Relaxed crystal structures

ZnNiSb2S5 (Pbcm), relaxed in r2SCAN+rVV10:
{"group": "Pbcm", "cell": {"a": 3.853, "b": 6.644, "c": 28.382}, "sites": [["Zn", "4c", 0.2431, 0.25, 0], ["Ni", "4d", 0.2151, 0.2486, 0.25], ["Sb", "8e", 0.2443, 0.5817, 0.6123], ["S", "4d", 0.2844, 0.5805, 0.25], ["S", "8e", 0.2421, 0.2494, 0.1633], ["S", "8e", 0.2447, 0.5801, 0.0466]]}

ZnNiSb2S5 (P2/c), relaxed in r2SCAN+rVV10:
{"group": "P2/c", "cell": {"a": 8.016, "b": 4.929, "c": 11.163, "beta": 111.36}, "sites": [["Ni", "2a", 0, 0, 0], ["Zn", "2e", 0, 0.3708, 0.25], ["Sb", "4g", 0.646, 0.7761, 0.1631], ["S", "4g", 0.7982, 0.1257, 0.0833], ["S", "4g", 0.1227, 0.6481, 0.132], ["S", "2f", 0.5, 0.1237, 0.25]]}

ZnNiSb2S5 (Pm), relaxed in r2SCAN+rVV10:
{"group": "Pm", "cell": {"a": 5.966, "b": 3.775, "c": 9.78, "beta": 106.73}, "sites": [["Zn", "1b", 0.688, 0.5, 0.877], ["Ni", "1b", 0.2927, 0.5, 0.1146], ["Sb", "1a", 0.0976, 0, 0.6908], ["Sb", "1a", 0.8624, 0, 0.304], ["S", "1a", 0.5269, 0, 0.7479], ["S", "1b", 0.0849, 0.5, 0.8836], ["S", "1a", 0.2023, 0, 0.2095], ["S", "1b", 0.6658, 0.5, 0.1087], ["S", "1b", 1.1271, 0.5, 0.4856]]}

Sb2S3 (P21/m), no spin, relaxed in r2SCAN+rVV10:
{"group": "P2_1/m", "cell": {"a": 5.888, "b": 3.82, "c": 11.87, "beta": 110.48}, "sites": [["Sb", "2e", 0.2172, 0.25, 0.9327], ["Sb", "2e", 0.2918, 0.25, 0.3418], ["S", "2e", 0.781, 0.25, 0.8864], ["S", "2e", 0.827, 0.25, 0.2271], ["S", "2e", 0.7853, 0.25, 0.5366]]}

ZnNiSb2S5 (Cm), relaxed in r2SCAN+rVV10:
{"group": "Cm", "cell": {"a": 37.246, "b": 3.662, "c": 5.83, "beta": 94.68}, "sites": [["S", "2a", 0.7948, 0, 0.451], ["Sb", "2a", 0.339, 0, 0.4636], ["S", "2a", 0.3456, 0, 0.0407], ["Sb", "2a", 0.8952, 0, -0.0514], ["S", "2a", 0.9147, 0, 0.3617], ["S", "2a", 0.4471, 0, -0.1248], ["Zn", "2a", 0.4498, 0, 0.4762], ["Zn", "2a", 0.5049, 0, 0.0354], ["S", "2a", 0.5099, 0, 0.4327], ["S", "2a", 0.0444, 0, -0.0248], ["Ni", "2a", 0.0491, 0, 0.3969], ["Ni", "2a", 0.5899, 0, 1.0253], ["S", "2a", 0.5924, 0, 0.4314], ["S", "2a", 0.1302, 0, 1.0015], ["Sb", "2a", 0.1498, 0, 0.4133], ["S", "2a", 0.6987, 0, 0.3431], ["Sb", "2a", 0.7043, 0, 0.9129], ["S", "2a", 0.2485, 0, 0.9309]]}

ZnNiSb2S5 (P3m1), relaxed in r2SCAN+rVV10:
{"group": "P3m1", "cell": {"a": 3.8, "c": 122.87}, "sites": [["S", "1a", 0, 0, 0], ["Ni", "1b", "1/3", "2/3", 0.0042], ["Ni", "1a", 0, 0, 0.0176], ["S", "1b", "1/3", "2/3", 0.0218], ["S", "1a", 0, 0, 0.0449], ["Ni", "1b", "1/3", "2/3", 0.0493], ["Ni", "1a", 0, 0, 0.0626], ["S", "1b", "1/3", "2/3", 0.0668], ["S", "1a", 0, 0, 0.0891], ["Ni", "1b", "1/3", "2/3", 0.0933], ["Ni", "1a", 0, 0, 0.1069], ["S", "1b", "1/3", "2/3", 0.1115], ["Zn", "1b", "1/3", "2/3", 0.1307], ["S", "1c", "2/3", "1/3", 0.1368], ["Zn", "1c", "2/3", "1/3", 0.1558], ["S", "1a", 0, 0, 0.162], ["Zn", "1a", 0, 0, 0.181], ["S", "1b", "1/3", "2/3", 0.1872], ["Zn", "1b", "1/3", "2/3", 0.2062], ["S", "1c", "2/3", "1/3", 0.2123], ["Zn", "1c", "2/3", "1/3", 0.2314], ["S", "1a", 0, 0, 0.2375], ["Zn", "1a", 0, 0, 0.2566], ["S", "1b", "1/3", "2/3", 0.2627], ["Zn", "1b", "1/3", "2/3", 0.2818], ["S", "1c", "2/3", "1/3", 0.2879], ["Zn", "1c", "2/3", "1/3", 0.307], ["S", "1a", 0, 0, 0.3131], ["Ni", "1a", 0, 0, 0.3314], ["S", "1b", "1/3", "2/3", 0.3354], ["Ni", "1b", "1/3", "2/3", 0.3533], ["S", "1c", "2/3", "1/3", 0.3571], ["S", "1b", "1/3", "2/3", 0.3804], ["Sb", "1c", "2/3", "1/3", 0.3923], ["S", "1a", 0, 0, 0.4074], ["Sb", "1b", "1/3", "2/3", 0.4224], ["S", "1c", "2/3", "1/3", 0.4344], ["S", "1a", 0, 0, 0.4577], ["Sb", "1b", "1/3", "2/3", 0.4697], ["S", "1c", "2/3", "1/3", 0.4847], ["Sb", "1a", 0, 0, 0.4997], ["S", "1b", "1/3", "2/3", 0.5117], ["S", "1c", "2/3", "1/3", 0.535], ["Sb", "1a", 0, 0, 0.547], ["S", "1b", "1/3", "2/3", 0.562], ["Sb", "1c", "2/3", "1/3", 0.577], ["S", "1a", 0, 0, 0.589], ["S", "1b", "1/3", "2/3", 0.6123], ["Sb", "1c", "2/3", "1/3", 0.6243], ["S", "1a", 0, 0, 0.6393], ["Sb", "1b", "1/3", "2/3", 0.6543], ["S", "1c", "2/3", "1/3", 0.6663], ["S", "1a", 0, 0, 0.6896], ["Sb", "1b", "1/3", "2/3", 0.7016], ["S", "1c", "2/3", "1/3", 0.7166], ["Sb", "1a", 0, 0, 0.7316], ["S", "1b", "1/3", "2/3", 0.7436], ["S", "1c", "2/3", "1/3", 0.7669], ["Sb", "1a", 0, 0, 0.7788], ["S", "1b", "1/3", "2/3", 0.7939], ["Sb", "1c", "2/3", "1/3", 0.8089], ["S", "1a", 0, 0, 0.8209], ["S", "1b", "1/3", "2/3", 0.8442], ["Sb", "1c", "2/3", "1/3", 0.8561], ["S", "1a", 0, 0, 0.8712], ["Sb", "1b", "1/3", "2/3", 0.8862], ["S", "1c", "2/3", "1/3", 0.8982], ["S", "1a", 0, 0, 0.9215], ["Sb", "1b", "1/3", "2/3", 0.9335], ["S", "1c", "2/3", "1/3", 0.9485], ["Sb", "1a", 0, 0, 0.9635], ["S", "1b", "1/3", "2/3", 0.9755]]}

ZnNiSb2S5 (P21/c), relaxed in r2SCAN+rVV10:
{"group": "P2_1/c", "cell": {"a": 13.847, "b": 7.402, "c": 7.601, "beta": 90.04}, "sites": [["Zn", "4e", 0.2491, 0.2471, 0.065], ["Ni", "2a", 0, 0, 0], ["Ni", "2c", 0, 0, 0.5], ["Sb", "4e", 0.194, 0.7485, 0.7947], ["Sb", "4e", 0.4709, 0.0489, 0.7724], ["S", "4e", 0.0142, 0.7497, 0.8345], ["S", "4e", 0.1556, 0.5041, 0.0454], ["S", "4e", 0.155, 0.5057, 0.5427], ["S", "4e", 0.3462, 0.2133, 0.3126], ["S", "4e", 0.4166, 0.6763, 0.5033]]}
